Relaxed structures from a DFT study of SiCl2SiCl3 adsorbed on Si-terminated PtSi(011) (axes b < a < c)

They can include metastable forms and reference structures, such as a clean host or a free molecule. Learned potentials proposed many of the starting structures, and made any amorphous part.

A slab (Cl5Pt48Si50), relaxed in rev-vdW-DF2 with the first 48 atoms held:
103
Lattice="13.2958 0 0 -5.9615 11.8844 0 0 0 27.5" pbc="T T F"
Si 6.135 1.099 6
Si 12.101 1.52 6
Si 1.321 4.07 6
Si 7.286 4.491 6
Si -3.494 7.041 6
Si 2.472 7.462 6
Si 4.988 10.012 6
Si -2.342 10.433 6
Pt 3.877 0.831 6.859
Pt 8.06 2.352 6.859
Pt -0.938 3.802 6.859
Pt 3.245 5.323 6.859
Pt 7.544 6.773 6.859
Pt -1.569 8.294 6.859
Pt 2.729 9.744 6.859
Pt 6.912 11.265 6.859
Pt 10.164 0.376 7.21
Pt 1.167 1.826 7.21
Pt 5.35 3.347 7.21
Pt 9.648 4.797 7.21
Pt 0.535 6.318 7.21
Pt 4.834 7.768 7.21
Pt -4.279 9.289 7.21
Pt 0.019 10.739 7.21
Si 7.906 0.108 8.069
Si 10.422 2.658 8.069
Si 3.091 3.079 8.069
Si 5.607 5.629 8.069
Si -1.723 6.051 8.069
Si 0.793 8.601 8.069
Si 6.758 9.022 8.069
Si -4.021 11.572 8.069
Si 4.608 0.151 9.099
Si 7.124 2.701 9.099
Si -0.206 3.122 9.099
Si 2.31 5.672 9.099
Si 8.275 6.093 9.099
Si -2.505 8.643 9.099
Si 3.461 9.065 9.099
Si 5.977 11.615 9.099
Pt 0.567 0.984 9.958
Pt 4.866 2.433 9.958
Pt 9.049 3.955 9.958
Pt 0.051 5.405 9.958
Pt 4.234 6.926 9.958
Pt 8.533 8.376 9.958
Pt -0.58 9.897 9.958
Pt 3.719 11.347 9.958
Pt 6.952 0.473 10.272
Pt 11.174 1.968 10.266
Pt 2.136 3.446 10.267
Pt 6.358 4.943 10.269
Pt -2.677 6.414 10.265
Pt 1.554 7.902 10.265
Pt 5.804 9.386 10.265
Pt -3.272 10.885 10.261
Si 2.84 1.304 11.124
Si 8.941 1.65 11.118
Si -1.971 4.271 11.123
Si 4.125 4.613 11.123
Si 6.507 7.244 11.122
Si -0.684 7.579 11.096
Si 1.712 10.211 11.105
Si 7.794 10.554 11.122
Si -0.436 1.234 12.291
Si 5.521 1.656 12.286
Si 8.034 4.204 12.291
Si 0.704 4.625 12.292
Si 3.213 7.179 12.283
Si 9.177 7.596 12.283
Si -1.601 10.153 12.287
Si 4.396 10.566 12.278
Pt 10.009 5.409 13.038
Pt 5.198 8.375 13.045
Pt 0.388 11.343 13.041
Pt 10.536 0.993 13.052
Pt 1.539 2.442 13.05
Pt 5.705 3.969 13.05
Pt 0.889 6.929 13.094
Pt -3.915 9.901 13.056
Pt 3.569 0.44 13.209
Pt 7.82 1.912 13.191
Pt -1.251 3.404 13.211
Pt 3.007 4.896 13.2
Pt 7.23 6.379 13.207
Pt -1.806 7.846 13.168
Pt 2.441 9.357 13.208
Pt 6.686 10.818 13.201
Si -1.017 5.697 14.137
Si 0.15 9.094 14.084
Si 2.668 11.645 14.097
Si 1.285 0.18 14.17
Si 3.807 2.74 14.163
Si 9.764 3.15 14.184
Si 4.948 6.127 14.176
Si 7.471 8.666 14.172
Si -0.256 9.306 16.389
Cl -1.798 10.625 16.796
Cl 3.266 8.938 17.106
Cl -0.729 7.449 17.186
Cl 7.937 0.137 17.381
Si 1.6 10.01 17.663
Cl 1.245 9.711 19.66

A slab (Cl5Pt48Si50), relaxed in rev-vdW-DF2 with the first 48 atoms held:
103
Lattice="13.2958 0 0 -5.9615 11.8844 0 0 0 27.5" pbc="T T F"
Si 6.135 1.099 6
Si 12.101 1.52 6
Si 1.321 4.07 6
Si 7.286 4.491 6
Si -3.494 7.041 6
Si 2.472 7.462 6
Si 4.988 10.012 6
Si -2.342 10.433 6
Pt 3.877 0.831 6.859
Pt 8.06 2.352 6.859
Pt -0.938 3.802 6.859
Pt 3.245 5.323 6.859
Pt 7.544 6.773 6.859
Pt -1.569 8.294 6.859
Pt 2.729 9.744 6.859
Pt 6.912 11.265 6.859
Pt 10.164 0.376 7.21
Pt 1.167 1.826 7.21
Pt 5.35 3.347 7.21
Pt 9.648 4.797 7.21
Pt 0.535 6.318 7.21
Pt 4.834 7.768 7.21
Pt -4.279 9.289 7.21
Pt 0.019 10.739 7.21
Si 7.906 0.108 8.069
Si 10.422 2.658 8.069
Si 3.091 3.079 8.069
Si 5.607 5.629 8.069
Si -1.723 6.051 8.069
Si 0.793 8.601 8.069
Si 6.758 9.022 8.069
Si -4.021 11.572 8.069
Si 4.608 0.151 9.099
Si 7.124 2.701 9.099
Si -0.206 3.122 9.099
Si 2.31 5.672 9.099
Si 8.275 6.093 9.099
Si -2.505 8.643 9.099
Si 3.461 9.065 9.099
Si 5.977 11.615 9.099
Pt 0.567 0.984 9.958
Pt 4.866 2.433 9.958
Pt 9.049 3.955 9.958
Pt 0.051 5.405 9.958
Pt 4.234 6.926 9.958
Pt 8.533 8.376 9.958
Pt -0.58 9.897 9.958
Pt 3.719 11.347 9.958
Pt 6.952 0.475 10.273
Pt 11.173 1.969 10.265
Pt 2.136 3.446 10.266
Pt 6.359 4.942 10.269
Pt -2.677 6.415 10.265
Pt 1.552 7.904 10.261
Pt 5.803 9.385 10.264
Pt -3.272 10.884 10.258
Si 2.843 1.304 11.119
Si 8.943 1.645 11.126
Si -1.969 4.271 11.122
Si 4.125 4.612 11.121
Si 6.509 7.244 11.119
Si -0.686 7.579 11.104
Si 1.711 10.212 11.104
Si 7.792 10.555 11.117
Si -0.442 1.237 12.287
Si 5.525 1.652 12.285
Si 8.036 4.199 12.292
Si 0.703 4.624 12.294
Si 3.215 7.177 12.281
Si 9.185 7.592 12.284
Si -1.6 10.148 12.291
Si 4.388 10.572 12.283
Pt 1.539 2.441 13.048
Pt 5.708 3.963 13.05
Pt 10.012 5.407 13.033
Pt 5.197 8.377 13.04
Pt -3.914 9.898 13.046
Pt 0.387 11.338 13.04
Pt 10.533 0.995 13.056
Pt 0.891 6.928 13.071
Pt 3.569 0.437 13.203
Pt 7.824 1.906 13.202
Pt -1.249 3.405 13.209
Pt 3.01 4.891 13.198
Pt 7.231 6.374 13.204
Pt -1.796 7.844 13.191
Pt 2.441 9.358 13.203
Pt 6.683 10.819 13.197
Si 1.28 0.181 14.15
Si 0.158 9.097 14.092
Si 2.662 11.635 14.135
Si 3.808 2.735 14.161
Si 9.766 3.154 14.18
Si -1.009 5.691 14.154
Si 4.95 6.125 14.171
Si 7.465 8.665 14.154
Si -0.01 9.16 16.442
Cl -3.348 7.792 16.818
Cl 0.82 7.393 17.142
Cl 1.065 10.763 17.201
Cl -2.99 11.107 17.154
Si -2.105 9.282 17.505
Cl -1.863 9.054 19.528

A slab (Cl5Pt48Si50), relaxed in rev-vdW-DF2 with the first 48 atoms held:
103
Lattice="13.2958 0 0 -5.9615 11.8844 0 0 0 27.5" pbc="T T F"
Si 6.135 1.099 6
Si 12.101 1.52 6
Si 1.321 4.07 6
Si 7.286 4.491 6
Si -3.494 7.041 6
Si 2.472 7.462 6
Si 4.988 10.012 6
Si -2.342 10.433 6
Pt 3.877 0.831 6.859
Pt 8.06 2.352 6.859
Pt -0.938 3.802 6.859
Pt 3.245 5.323 6.859
Pt 7.544 6.773 6.859
Pt -1.569 8.294 6.859
Pt 2.729 9.744 6.859
Pt 6.912 11.265 6.859
Pt 10.164 0.376 7.21
Pt 1.167 1.826 7.21
Pt 5.35 3.347 7.21
Pt 9.648 4.797 7.21
Pt 0.535 6.318 7.21
Pt 4.834 7.768 7.21
Pt -4.279 9.289 7.21
Pt 0.019 10.739 7.21
Si 7.906 0.108 8.069
Si 10.422 2.658 8.069
Si 3.091 3.079 8.069
Si 5.607 5.629 8.069
Si -1.723 6.051 8.069
Si 0.793 8.601 8.069
Si 6.758 9.022 8.069
Si -4.021 11.572 8.069
Si 4.608 0.151 9.099
Si 7.124 2.701 9.099
Si -0.206 3.122 9.099
Si 2.31 5.672 9.099
Si 8.275 6.093 9.099
Si -2.505 8.643 9.099
Si 3.461 9.065 9.099
Si 5.977 11.615 9.099
Pt 0.567 0.984 9.958
Pt 4.866 2.433 9.958
Pt 9.049 3.955 9.958
Pt 0.051 5.405 9.958
Pt 4.234 6.926 9.958
Pt 8.533 8.376 9.958
Pt -0.58 9.897 9.958
Pt 3.719 11.347 9.958
Pt 6.953 0.474 10.271
Pt 11.173 1.968 10.264
Pt 2.137 3.446 10.267
Pt 6.359 4.944 10.269
Pt -2.676 6.415 10.264
Pt 1.554 7.903 10.268
Pt 5.803 9.386 10.265
Pt -3.272 10.885 10.26
Si 2.841 1.304 11.122
Si 8.943 1.646 11.124
Si -1.968 4.269 11.117
Si 4.125 4.613 11.123
Si 6.507 7.246 11.122
Si -0.684 7.58 11.098
Si 1.712 10.212 11.106
Si 7.794 10.554 11.12
Si -0.437 1.233 12.291
Si 5.525 1.657 12.286
Si 8.033 4.201 12.292
Si 0.708 4.626 12.291
Si 3.212 7.181 12.282
Si 9.178 7.598 12.282
Si -1.599 10.153 12.288
Si 4.388 10.57 12.284
Pt 5.705 3.968 13.05
Pt 10.009 5.41 13.024
Pt 5.196 8.377 13.044
Pt 0.393 11.345 13.036
Pt 10.534 0.994 13.052
Pt 1.54 2.442 13.052
Pt 0.889 6.931 13.1
Pt -3.914 9.901 13.054
Pt 3.57 0.441 13.204
Pt 7.824 1.91 13.199
Pt -1.25 3.402 13.206
Pt 3.007 4.898 13.201
Pt 7.229 6.377 13.206
Pt -1.803 7.849 13.177
Pt 2.439 9.359 13.207
Pt 6.684 10.818 13.198
Si -1.019 5.688 14.113
Si 0.151 9.101 14.09
Si 2.665 11.643 14.136
Si 1.282 0.179 14.166
Si 3.807 2.741 14.162
Si 9.766 3.153 14.184
Si 4.95 6.13 14.174
Si 7.471 8.665 14.171
Si -0.29 9.489 16.372
Cl -1.761 10.924 16.645
Cl -2.884 7.052 17.074
Cl 1.454 10.155 17.275
Cl 0.307 6.073 17.397
Si -1 7.647 17.653
Cl -1.051 8.145 19.64

A slab (Cl5Pt48Si50), relaxed in rev-vdW-DF2 with the first 48 atoms held:
103
Lattice="13.2958 0 0 -5.9615 11.8844 0 0 0 27.5" pbc="T T F"
Si 6.135 1.099 6
Si 12.101 1.52 6
Si 1.321 4.07 6
Si 7.286 4.491 6
Si -3.494 7.041 6
Si 2.472 7.462 6
Si 4.988 10.012 6
Si -2.342 10.433 6
Pt 3.877 0.831 6.859
Pt 8.06 2.352 6.859
Pt -0.938 3.802 6.859
Pt 3.245 5.323 6.859
Pt 7.544 6.773 6.859
Pt -1.569 8.294 6.859
Pt 2.729 9.744 6.859
Pt 6.912 11.265 6.859
Pt 10.164 0.376 7.21
Pt 1.167 1.826 7.21
Pt 5.35 3.347 7.21
Pt 9.648 4.797 7.21
Pt 0.535 6.318 7.21
Pt 4.834 7.768 7.21
Pt -4.279 9.289 7.21
Pt 0.019 10.739 7.21
Si 7.906 0.108 8.069
Si 10.422 2.658 8.069
Si 3.091 3.079 8.069
Si 5.607 5.629 8.069
Si -1.723 6.051 8.069
Si 0.793 8.601 8.069
Si 6.758 9.022 8.069
Si -4.021 11.572 8.069
Si 4.608 0.151 9.099
Si 7.124 2.701 9.099
Si -0.206 3.122 9.099
Si 2.31 5.672 9.099
Si 8.275 6.093 9.099
Si -2.505 8.643 9.099
Si 3.461 9.065 9.099
Si 5.977 11.615 9.099
Pt 0.567 0.984 9.958
Pt 4.866 2.433 9.958
Pt 9.049 3.955 9.958
Pt 0.051 5.405 9.958
Pt 4.234 6.926 9.958
Pt 8.533 8.376 9.958
Pt -0.58 9.897 9.958
Pt 3.719 11.347 9.958
Pt 6.94 0.476 10.263
Pt 11.177 1.971 10.267
Pt 2.141 3.442 10.269
Pt 6.362 4.94 10.264
Pt -2.676 6.414 10.264
Pt 1.545 7.909 10.262
Pt 5.809 9.383 10.261
Pt -3.265 10.882 10.266
Si 2.848 1.298 11.123
Si 8.933 1.655 11.105
Si -1.967 4.275 11.124
Si 4.133 4.608 11.12
Si 6.513 7.241 11.123
Si -0.688 7.582 11.121
Si 1.693 10.214 11.094
Si 7.8 10.551 11.125
Si -0.422 1.221 12.285
Si 5.552 1.632 12.284
Si 8.058 4.207 12.287
Si 0.727 4.606 12.291
Si 3.25 7.151 12.282
Si 9.206 7.591 12.293
Si -1.569 10.13 12.295
Si 4.407 10.545 12.285
Pt 10.537 0.977 13.021
Pt 1.56 2.42 13.05
Pt 5.733 3.944 13.039
Pt 0.921 6.914 13.032
Pt 10.036 5.406 13.052
Pt 5.216 8.367 13.058
Pt -3.895 9.899 13.052
Pt 0.41 11.329 13.086
Pt 3.601 0.425 13.2
Pt 7.846 1.921 13.207
Pt -1.23 3.39 13.197
Pt 3.033 4.863 13.204
Pt 7.247 6.37 13.202
Pt -1.785 7.837 13.207
Pt 2.431 9.331 13.166
Pt 6.699 10.814 13.21
Si 9.787 3.143 14.146
Si 0.158 9.068 14.141
Si 2.682 11.642 14.075
Si 1.314 0.171 14.165
Si 3.833 2.714 14.17
Si -0.987 5.683 14.174
Si 4.972 6.102 14.171
Si 7.49 8.658 14.172
Si 2.933 11.466 16.404
Cl 6.744 2.429 16.983
Cl 3.125 9.493 17.002
Cl 10.534 0.658 17.061
Cl -0.638 11.297 17.086
Si 7.03 0.469 17.544
Cl 7.329 0.391 19.571

A slab (Cl5Pt48Si50), relaxed in rev-vdW-DF2 with the first 48 atoms held:
103
Lattice="13.2958 0 0 -5.9615 11.8844 0 0 0 27.5" pbc="T T F"
Si 6.135 1.099 6
Si 12.101 1.52 6
Si 1.321 4.07 6
Si 7.286 4.491 6
Si -3.494 7.041 6
Si 2.472 7.462 6
Si 4.988 10.012 6
Si -2.342 10.433 6
Pt 3.877 0.831 6.859
Pt 8.06 2.352 6.859
Pt -0.938 3.802 6.859
Pt 3.245 5.323 6.859
Pt 7.544 6.773 6.859
Pt -1.569 8.294 6.859
Pt 2.729 9.744 6.859
Pt 6.912 11.265 6.859
Pt 10.164 0.376 7.21
Pt 1.167 1.826 7.21
Pt 5.35 3.347 7.21
Pt 9.648 4.797 7.21
Pt 0.535 6.318 7.21
Pt 4.834 7.768 7.21
Pt -4.279 9.289 7.21
Pt 0.019 10.739 7.21
Si 7.906 0.108 8.069
Si 10.422 2.658 8.069
Si 3.091 3.079 8.069
Si 5.607 5.629 8.069
Si -1.723 6.051 8.069
Si 0.793 8.601 8.069
Si 6.758 9.022 8.069
Si -4.021 11.572 8.069
Si 4.608 0.151 9.099
Si 7.124 2.701 9.099
Si -0.206 3.122 9.099
Si 2.31 5.672 9.099
Si 8.275 6.093 9.099
Si -2.505 8.643 9.099
Si 3.461 9.065 9.099
Si 5.977 11.615 9.099
Pt 0.567 0.984 9.958
Pt 4.866 2.433 9.958
Pt 9.049 3.955 9.958
Pt 0.051 5.405 9.958
Pt 4.234 6.926 9.958
Pt 8.533 8.376 9.958
Pt -0.58 9.897 9.958
Pt 3.719 11.347 9.958
Pt 6.953 0.473 10.264
Pt 11.183 1.96 10.267
Pt 2.136 3.444 10.265
Pt 6.357 4.942 10.26
Pt -2.676 6.417 10.271
Pt 1.544 7.911 10.264
Pt 5.804 9.388 10.266
Pt -3.27 10.886 10.269
Si 2.84 1.304 11.122
Si 8.945 1.638 11.098
Si -1.955 4.27 11.106
Si 4.127 4.612 11.12
Si 6.508 7.246 11.122
Si -0.686 7.588 11.125
Si 1.699 10.212 11.117
Si 7.792 10.556 11.123
Si -0.456 1.239 12.282
Si 5.51 1.655 12.283
Si 8.029 4.21 12.288
Si 0.72 4.628 12.284
Si 3.23 7.175 12.291
Si 9.192 7.599 12.286
Si -1.597 10.143 12.292
Si 4.375 10.569 12.291
Pt 1.529 2.435 13.045
Pt 10.02 5.403 13.036
Pt -3.925 9.91 13.05
Pt 0.379 11.352 13.023
Pt 10.518 0.989 13.098
Pt 5.713 3.959 13.053
Pt 0.905 6.936 13.053
Pt 5.207 8.385 13.051
Pt 3.561 0.435 13.206
Pt 7.825 1.906 13.176
Pt -1.229 3.417 13.208
Pt 3.016 4.876 13.199
Pt 7.236 6.383 13.204
Pt -1.806 7.852 13.199
Pt 2.417 9.344 13.206
Pt 6.674 10.84 13.201
Si 9.779 3.159 14.09
Si -1.004 5.7 14.134
Si 2.647 11.63 14.116
Si 1.282 0.188 14.174
Si 3.804 2.723 14.171
Si 4.948 6.122 14.165
Si 7.474 8.683 14.162
Si 0.138 9.096 14.184
Si 9.328 3.536 16.372
Cl 7.762 4.865 16.647
Cl 6.907 0.941 17.144
Cl 10.162 0.162 17.349
Cl 11.027 4.328 17.261
Si 8.77 1.648 17.663
Cl 8.753 2.131 19.654
